Relaxed structures: R-3m Tl2O(0001) on R-3m KErS2(0001)

8 cells of Tl2O(0001) on 6 of KErS2(0001), with [1-210] along [1-100]; the film is strained by −1.9% and −1.9% in the plane and +2.0% along its normal. The learned potential PET-MAD placed the film on the substrate, for up to three pairs of terminations. DFT then relaxed up to 6 Å on each side of the interface, with the rest of the substrate held and the rest of the film rigid, and the same atoms of each slab alone.

The interface (18 Er, 18 K, 32 O, 36 S and 64 Tl atoms), relaxed in r2SCAN+rVV10:
168
Lattice="-5.9693 -3.4464 0 5.9693 -10.3391 0 0 0 60.48" pbc="T T F"
K 1.967 -10.354 6.798
K -0.023 -6.907 6.798
K -2.013 -3.461 6.798
S 0.001 -11.486 8.689
S -1.989 -8.04 8.689
S 1.986 -8.043 8.656
S -3.979 -4.593 8.689
S -0.004 -4.596 8.656
S -1.993 -1.15 8.656
Er -0.019 -9.201 10.192
Er 3.993 -9.185 10.153
Er -2.009 -5.755 10.192
Er 2.003 -5.739 10.153
Er -3.999 -2.308 10.192
Er 0.013 -2.292 10.153
S 2.003 -10.33 11.68
S 0.013 -6.884 11.68
S 3.966 -6.9 11.681
S 1.976 -3.453 11.681
S -1.977 -3.437 11.68
S -0.014 -0.007 11.681
K 0 -11.488 13.818
K -1.99 -8.042 13.818
K 1.99 -8.042 13.818
K -3.979 -4.595 13.818
K 0 -4.595 13.818
K -1.99 -1.149 13.818
S 0 -9.19 15.983
S 3.979 -9.19 15.983
S -1.99 -5.744 15.983
S 1.99 -5.744 15.983
S -3.979 -2.298 15.983
S 0 -2.298 15.983
Er 1.99 -10.339 17.451
Er 0 -6.893 17.451
Er 3.98 -6.893 17.451
Er -1.99 -3.446 17.451
Er 1.99 -3.446 17.451
Er 0 0 17.451
S 0 -11.488 18.919
S -1.99 -8.042 18.919
S 1.99 -8.042 18.919
S -3.979 -4.595 18.919
S 0 -4.595 18.919
S -1.99 -1.149 18.919
K 0 -9.19 21.084
K 3.979 -9.19 21.084
K -1.99 -5.744 21.084
K 1.99 -5.744 21.084
K -3.979 -2.298 21.084
K 0 -2.298 21.084
S -1.984 -10.329 23.238
S 1.982 -10.339 23.235
S -3.971 -6.892 23.241
S -0.013 -6.898 23.247
S -1.996 -3.454 23.238
S -5.958 -3.44 23.229
Er -0.016 -11.495 24.721
Er -2.012 -8.054 24.739
Er 2.007 -8.028 24.708
Er -3.998 -4.607 24.725
Er 0.017 -4.586 24.712
Er -1.968 -1.138 24.693
S 0.003 -9.195 26.178
S 3.992 -9.187 26.157
S -1.997 -5.738 26.179
S 1.986 -5.746 26.182
S -3.979 -2.298 26.161
S 0.002 -2.291 26.168
K 2.038 -10.347 28.024
K -1.991 -3.416 28.048
K -0.033 -6.9 28.062
Tl 1.364 -3.024 31.13
Tl -1.621 -8.196 31.235
Tl 4.343 -8.186 31.164
Tl -4.598 -3.014 31.176
Tl -1.631 -1.297 31.223
Tl 1.346 -9.896 31.345
Tl 1.385 -6.468 31.287
Tl -1.602 -4.779 31.282
O 5.356 -9.946 32.689
O -3.59 -4.752 32.705
O 2.377 -4.767 32.734
O -0.637 -3.028 32.721
O 2.361 -11.634 32.779
O -0.618 -9.919 32.774
O 2.351 -8.197 32.796
O -0.622 -6.459 32.795
Tl 0.388 -1.317 34.244
Tl 0.365 -11.677 34.294
Tl 3.387 -9.927 34.306
Tl 0.366 -8.194 34.35
Tl -2.628 -6.479 34.295
Tl 3.37 -6.48 34.313
Tl 0.388 -4.731 34.304
Tl -2.611 -3.038 34.288
Tl 2.37 -11.649 37.688
Tl -0.615 -9.925 37.688
Tl 5.354 -9.925 37.688
Tl 2.37 -8.202 37.688
Tl -0.615 -6.479 37.688
Tl -3.599 -4.756 37.688
Tl 2.37 -4.756 37.688
Tl -0.615 -3.033 37.688
O 0.383 -11.647 39.227
O 3.368 -9.924 39.227
O 0.383 -8.201 39.227
O -2.601 -6.478 39.227
O 3.368 -6.478 39.227
O 0.383 -4.754 39.227
O -2.601 -3.031 39.227
O 0.383 -1.308 39.227
Tl 1.375 -9.923 40.762
Tl -1.609 -8.2 40.762
Tl 4.36 -8.2 40.762
Tl 1.375 -6.477 40.762
Tl -1.61 -4.754 40.762
Tl -4.594 -3.03 40.762
Tl 1.375 -3.03 40.762
Tl -1.609 -1.307 40.762
Tl 2.371 -11.648 44.182
Tl -0.614 -9.925 44.182
Tl 5.356 -9.925 44.182
Tl 2.371 -8.202 44.182
Tl -0.614 -6.479 44.182
Tl -3.598 -4.756 44.182
Tl 2.371 -4.755 44.182
Tl -0.614 -3.032 44.182
O 0.385 -11.648 45.715
O 3.369 -9.925 45.715
O 0.385 -8.201 45.715
O -2.6 -6.478 45.715
O 3.369 -6.478 45.715
O 0.385 -4.755 45.715
O -2.6 -3.032 45.715
O 0.385 -1.309 45.715
Tl 1.377 -9.923 47.256
Tl -1.608 -8.2 47.256
Tl 4.362 -8.2 47.256
Tl 1.377 -6.477 47.256
Tl -1.608 -4.753 47.256
Tl -4.592 -3.03 47.256
Tl 1.377 -3.03 47.256
Tl -1.608 -1.307 47.256
Tl 0.381 -11.646 50.639
Tl 3.366 -9.923 50.639
Tl 0.381 -8.2 50.639
Tl -2.603 -6.477 50.639
Tl 3.366 -6.477 50.639
Tl 0.381 -4.754 50.639
Tl -2.603 -3.03 50.639
Tl 0.381 -1.307 50.639
O 1.373 -9.925 52.177
O -1.611 -8.202 52.177
O 4.358 -8.202 52.177
O 1.373 -6.479 52.177
O -1.611 -4.756 52.177
O -4.596 -3.033 52.177
O 1.373 -3.033 52.177
O -1.611 -1.31 52.177
Tl 2.37 -11.646 53.707
Tl -0.615 -9.923 53.707
Tl 5.355 -9.923 53.707
Tl 2.37 -8.2 53.707
Tl -0.615 -6.477 53.707
Tl -3.599 -4.753 53.707
Tl 2.37 -4.753 53.707
Tl -0.615 -3.03 53.707

The strained slab of R-3m Tl2O(0001) alone (32 O and 64 Tl atoms), relaxed in r2SCAN+rVV10:
96
Lattice="-5.9693 -3.4464 0 5.9693 -10.3391 0 0 0 35.84" pbc="T T F"
Tl 1.382 -9.914 6.693
Tl -1.601 -8.191 6.692
Tl 4.367 -8.19 6.695
Tl 1.383 -6.469 6.692
Tl -1.602 -4.745 6.69
Tl -4.587 -3.021 6.692
Tl 1.383 -3.021 6.693
Tl -1.603 -1.298 6.691
O 2.375 -11.639 8.222
O -0.612 -9.914 8.223
O 5.357 -9.915 8.22
O 2.373 -8.192 8.224
O -0.612 -6.468 8.222
O -3.596 -4.744 8.22
O 2.373 -4.745 8.221
O -0.613 -3.022 8.22
Tl 0.388 -11.637 9.76
Tl 3.374 -9.913 9.761
Tl 0.389 -8.19 9.762
Tl -2.598 -6.466 9.761
Tl 3.373 -6.467 9.761
Tl 0.389 -4.742 9.761
Tl -2.596 -3.02 9.761
Tl 0.389 -1.297 9.759
Tl 2.376 -11.64 13.131
Tl -0.608 -9.917 13.131
Tl 5.361 -9.917 13.131
Tl 2.376 -8.194 13.131
Tl -0.608 -6.471 13.131
Tl -3.593 -4.748 13.131
Tl 2.376 -4.748 13.131
Tl -0.608 -3.025 13.131
O 0.39 -11.639 14.67
O 3.374 -9.916 14.67
O 0.39 -8.193 14.67
O -2.595 -6.47 14.67
O 3.374 -6.47 14.67
O 0.39 -4.746 14.67
O -2.595 -3.023 14.67
O 0.39 -1.3 14.67
Tl 1.382 -9.915 16.204
Tl -1.603 -8.192 16.204
Tl 4.367 -8.192 16.204
Tl 1.382 -6.469 16.204
Tl -1.603 -4.745 16.204
Tl -4.588 -3.022 16.204
Tl 1.382 -3.022 16.204
Tl -1.603 -1.299 16.204
Tl 2.378 -11.64 19.624
Tl -0.607 -9.917 19.624
Tl 5.362 -9.917 19.624
Tl 2.378 -8.194 19.624
Tl -0.607 -6.471 19.624
Tl -3.592 -4.747 19.624
Tl 2.378 -4.747 19.624
Tl -0.607 -3.024 19.624
O 0.391 -11.64 21.158
O 3.376 -9.917 21.158
O 0.391 -8.193 21.158
O -2.593 -6.47 21.158
O 3.376 -6.47 21.158
O 0.391 -4.747 21.158
O -2.593 -3.024 21.158
O 0.391 -1.301 21.158
Tl 1.383 -9.915 22.699
Tl -1.601 -8.192 22.699
Tl 4.368 -8.192 22.699
Tl 1.383 -6.469 22.699
Tl -1.601 -4.745 22.699
Tl -4.586 -3.022 22.699
Tl 1.383 -3.022 22.699
Tl -1.601 -1.299 22.699
Tl 0.388 -11.638 26.082
Tl 3.373 -9.915 26.082
Tl 0.388 -8.192 26.082
Tl -2.597 -6.469 26.082
Tl 3.373 -6.469 26.082
Tl 0.388 -4.745 26.082
Tl -2.597 -3.022 26.082
Tl 0.388 -1.299 26.082
O 1.38 -9.917 27.62
O -1.605 -8.194 27.62
O 4.364 -8.194 27.62
O 1.38 -6.471 27.62
O -1.605 -4.748 27.62
O -4.59 -3.025 27.62
O 1.38 -3.025 27.62
O -1.605 -1.301 27.62
Tl 2.377 -11.638 29.15
Tl -0.608 -9.915 29.15
Tl 5.361 -9.915 29.15
Tl 2.376 -8.192 29.15
Tl -0.608 -6.468 29.15
Tl -3.593 -4.745 29.15
Tl 2.377 -4.745 29.15
Tl -0.608 -3.022 29.15

The interface (18 Er, 18 K, 32 O, 36 S and 64 Tl atoms), relaxed in r2SCAN+rVV10:
168
Lattice="-5.9693 -3.4464 0 5.9693 -10.3391 0 0 0 60.48" pbc="T T F"
K 1.967 -10.354 6.736
K -0.023 -6.907 6.736
K -2.013 -3.461 6.736
S 0.001 -11.486 8.627
S -1.989 -8.04 8.627
S 1.986 -8.043 8.595
S -3.979 -4.593 8.627
S -0.004 -4.596 8.595
S -1.993 -1.15 8.595
Er -0.019 -9.201 10.13
Er 3.993 -9.185 10.091
Er -2.009 -5.755 10.13
Er 2.003 -5.739 10.091
Er -3.999 -2.308 10.13
Er 0.013 -2.292 10.091
S 2.003 -10.33 11.618
S 0.013 -6.884 11.618
S 3.966 -6.9 11.619
S 1.976 -3.453 11.619
S -1.977 -3.437 11.618
S -0.014 -0.007 11.619
K 0 -11.488 13.756
K -1.99 -8.042 13.756
K 1.99 -8.042 13.756
K -3.979 -4.595 13.756
K 0 -4.595 13.756
K -1.99 -1.149 13.756
S 0 -9.19 15.921
S 3.979 -9.19 15.921
S -1.99 -5.744 15.921
S 1.99 -5.744 15.921
S -3.979 -2.298 15.921
S 0 -2.298 15.921
Er 1.99 -10.339 17.389
Er 0 -6.893 17.389
Er 3.98 -6.893 17.389
Er -1.99 -3.446 17.389
Er 1.99 -3.446 17.389
Er 0 0 17.389
S 0 -11.488 18.857
S -1.99 -8.042 18.857
S 1.99 -8.042 18.857
S -3.979 -4.595 18.857
S 0 -4.595 18.857
S -1.99 -1.149 18.857
K 0 -9.19 21.022
K 3.979 -9.19 21.022
K -1.99 -5.744 21.022
K 1.99 -5.744 21.022
K -3.979 -2.298 21.022
K 0 -2.298 21.022
S -1.977 -10.331 23.165
S 1.986 -10.346 23.171
S -3.974 -6.884 23.181
S -0.01 -6.893 23.175
S -2.002 -3.456 23.187
S -5.957 -3.448 23.178
Er 2.012 -8.03 24.628
Er -1.971 -1.14 24.646
Er -0.015 -11.498 24.658
Er -2.005 -8.05 24.663
Er -4.001 -4.61 24.681
Er 0.015 -4.585 24.651
S 1.983 -12.628 26.115
S 0.004 -9.191 26.097
S 3.987 -9.181 26.096
S -1.985 -5.756 26.131
S 2.002 -5.744 26.097
S -0.006 -2.3 26.12
K 2.008 -10.295 27.971
K 0.053 -6.905 27.971
K -2.032 -3.464 27.991
Tl -0.915 -9.767 31.076
Tl 5.042 -9.77 31.067
Tl 2.053 -8.053 31.146
Tl -3.912 -4.596 31.147
Tl 2.051 -4.596 31.073
Tl 2.073 -11.53 31.221
Tl -0.95 -6.295 31.217
Tl -0.906 -2.866 31.235
O 0.083 -11.501 32.638
O 3.06 -6.351 32.595
O 3.038 -9.768 32.659
O 0.07 -8.036 32.665
O -2.908 -6.328 32.668
O 0.058 -4.602 32.71
O -2.907 -2.864 32.734
O 0.088 -1.168 32.669
Tl 1.06 -9.777 34.208
Tl -1.921 -8.083 34.184
Tl 4.064 -8.055 34.169
Tl 1.092 -6.336 34.205
Tl -4.916 -2.888 34.226
Tl 1.09 -2.892 34.23
Tl -1.903 -1.135 34.241
Tl -1.921 -4.613 34.263
Tl 2.061 -11.484 37.698
Tl -0.924 -9.761 37.698
Tl 5.045 -9.761 37.698
Tl 2.061 -8.038 37.698
Tl -0.924 -6.315 37.698
Tl -3.909 -4.591 37.698
Tl 2.061 -4.591 37.698
Tl -0.924 -2.868 37.698
O 0.074 -11.484 39.231
O 3.059 -9.761 39.231
O 0.074 -8.037 39.231
O -2.91 -6.314 39.231
O 3.059 -6.314 39.231
O 0.074 -4.591 39.231
O -2.91 -2.868 39.231
O 0.074 -1.145 39.231
Tl 1.067 -9.759 40.773
Tl -1.918 -8.036 40.773
Tl 4.051 -8.036 40.773
Tl 1.067 -6.313 40.773
Tl -1.918 -4.589 40.773
Tl -4.903 -2.866 40.773
Tl 1.067 -2.866 40.773
Tl -1.918 -1.143 40.773
Tl 0.07 -11.485 44.19
Tl 3.054 -9.761 44.19
Tl 0.07 -8.038 44.19
Tl -2.915 -6.315 44.19
Tl 3.054 -6.315 44.19
Tl 0.07 -4.592 44.19
Tl -2.915 -2.869 44.19
Tl 0.07 -1.145 44.19
O 1.068 -9.76 45.729
O -1.917 -8.037 45.729
O 4.053 -8.037 45.729
O 1.068 -6.314 45.729
O -1.917 -4.59 45.729
O -4.902 -2.867 45.729
O 1.068 -2.867 45.729
O -1.917 -1.144 45.729
Tl 2.06 -11.482 47.264
Tl -0.925 -9.759 47.264
Tl 5.044 -9.759 47.264
Tl 2.06 -8.036 47.264
Tl -0.925 -6.313 47.264
Tl -3.91 -4.59 47.264
Tl 2.06 -4.59 47.264
Tl -0.925 -2.866 47.264
Tl 0.073 -11.471 50.729
Tl 3.057 -9.748 50.729
Tl 0.073 -8.025 50.729
Tl -2.912 -6.301 50.729
Tl 3.057 -6.302 50.729
Tl 0.073 -4.578 50.729
Tl -2.912 -2.855 50.729
Tl 0.073 -1.132 50.729
O 1.066 -9.749 52.271
O -1.919 -8.026 52.271
O 4.05 -8.026 52.271
O 1.066 -6.303 52.271
O -1.919 -4.58 52.271
O -4.904 -2.857 52.271
O 1.066 -2.857 52.271
O -1.919 -1.134 52.271
Tl 2.063 -11.47 53.8
Tl -0.922 -9.747 53.8
Tl 5.048 -9.747 53.8
Tl 2.063 -8.024 53.8
Tl -0.922 -6.301 53.8
Tl -3.906 -4.578 53.8
Tl 2.063 -4.578 53.8
Tl -0.922 -2.854 53.8

The strained slab of R-3m Tl2O(0001) alone (32 O and 64 Tl atoms), relaxed in r2SCAN+rVV10:
96
Lattice="-5.9693 -3.4464 0 5.9693 -10.3391 0 0 0 35.84" pbc="T T F"
Tl 2.071 -11.495 6.587
Tl -0.914 -9.771 6.587
Tl 5.056 -9.771 6.588
Tl 2.071 -8.048 6.588
Tl -0.913 -6.325 6.588
Tl -3.898 -4.602 6.587
Tl 2.071 -4.602 6.588
Tl -0.913 -2.879 6.588
O 0.085 -11.501 8.124
O 3.068 -9.778 8.124
O 0.084 -8.055 8.125
O -2.9 -6.331 8.125
O 3.069 -6.331 8.124
O 0.084 -4.609 8.125
O -2.901 -2.885 8.125
O 0.084 -1.162 8.125
Tl 1.083 -9.782 9.654
Tl -1.902 -8.059 9.654
Tl 4.068 -8.059 9.653
Tl 1.083 -6.336 9.653
Tl -1.901 -4.613 9.654
Tl -4.886 -2.889 9.653
Tl 1.083 -2.89 9.653
Tl -1.901 -1.166 9.653
Tl 2.071 -11.489 13.139
Tl -0.913 -9.766 13.139
Tl 5.056 -9.766 13.139
Tl 2.071 -8.043 13.139
Tl -0.913 -6.32 13.139
Tl -3.898 -4.597 13.139
Tl 2.071 -4.597 13.139
Tl -0.913 -2.873 13.139
O 0.085 -11.489 14.672
O 3.069 -9.766 14.672
O 0.085 -8.043 14.672
O -2.9 -6.319 14.672
O 3.069 -6.319 14.672
O 0.085 -4.596 14.672
O -2.9 -2.873 14.672
O 0.085 -1.15 14.672
Tl 1.077 -9.764 16.213
Tl -1.908 -8.041 16.213
Tl 4.062 -8.041 16.213
Tl 1.077 -6.318 16.213
Tl -1.908 -4.595 16.213
Tl -4.892 -2.871 16.213
Tl 1.077 -2.871 16.213
Tl -1.908 -1.148 16.213
Tl 0.08 -11.49 19.631
Tl 3.065 -9.767 19.631
Tl 0.08 -8.043 19.631
Tl -2.905 -6.32 19.631
Tl 3.065 -6.32 19.631
Tl 0.08 -4.597 19.631
Tl -2.905 -2.874 19.631
Tl 0.08 -1.151 19.631
O 1.078 -9.765 21.17
O -1.906 -8.042 21.17
O 4.063 -8.042 21.17
O 1.078 -6.319 21.17
O -1.906 -4.596 21.17
O -4.891 -2.873 21.17
O 1.078 -2.873 21.17
O -1.906 -1.149 21.17
Tl 2.07 -11.487 22.705
Tl -0.914 -9.764 22.705
Tl 5.055 -9.764 22.705
Tl 2.07 -8.041 22.705
Tl -0.914 -6.318 22.705
Tl -3.899 -4.595 22.705
Tl 2.07 -4.595 22.705
Tl -0.914 -2.872 22.705
Tl 0.083 -11.476 26.17
Tl 3.068 -9.753 26.17
Tl 0.083 -8.03 26.17
Tl -2.901 -6.307 26.17
Tl 3.068 -6.307 26.17
Tl 0.083 -4.583 26.17
Tl -2.901 -2.86 26.17
Tl 0.083 -1.137 26.17
O 1.076 -9.755 27.712
O -1.908 -8.031 27.712
O 4.061 -8.031 27.712
O 1.076 -6.308 27.712
O -1.908 -4.585 27.712
O -4.893 -2.862 27.712
O 1.076 -2.862 27.712
O -1.908 -1.139 27.712
Tl 2.073 -11.476 29.241
Tl -0.911 -9.752 29.241
Tl 5.058 -9.752 29.241
Tl 2.073 -8.029 29.241
Tl -0.911 -6.306 29.241
Tl -3.896 -4.583 29.241
Tl 2.073 -4.583 29.241
Tl -0.911 -2.86 29.241
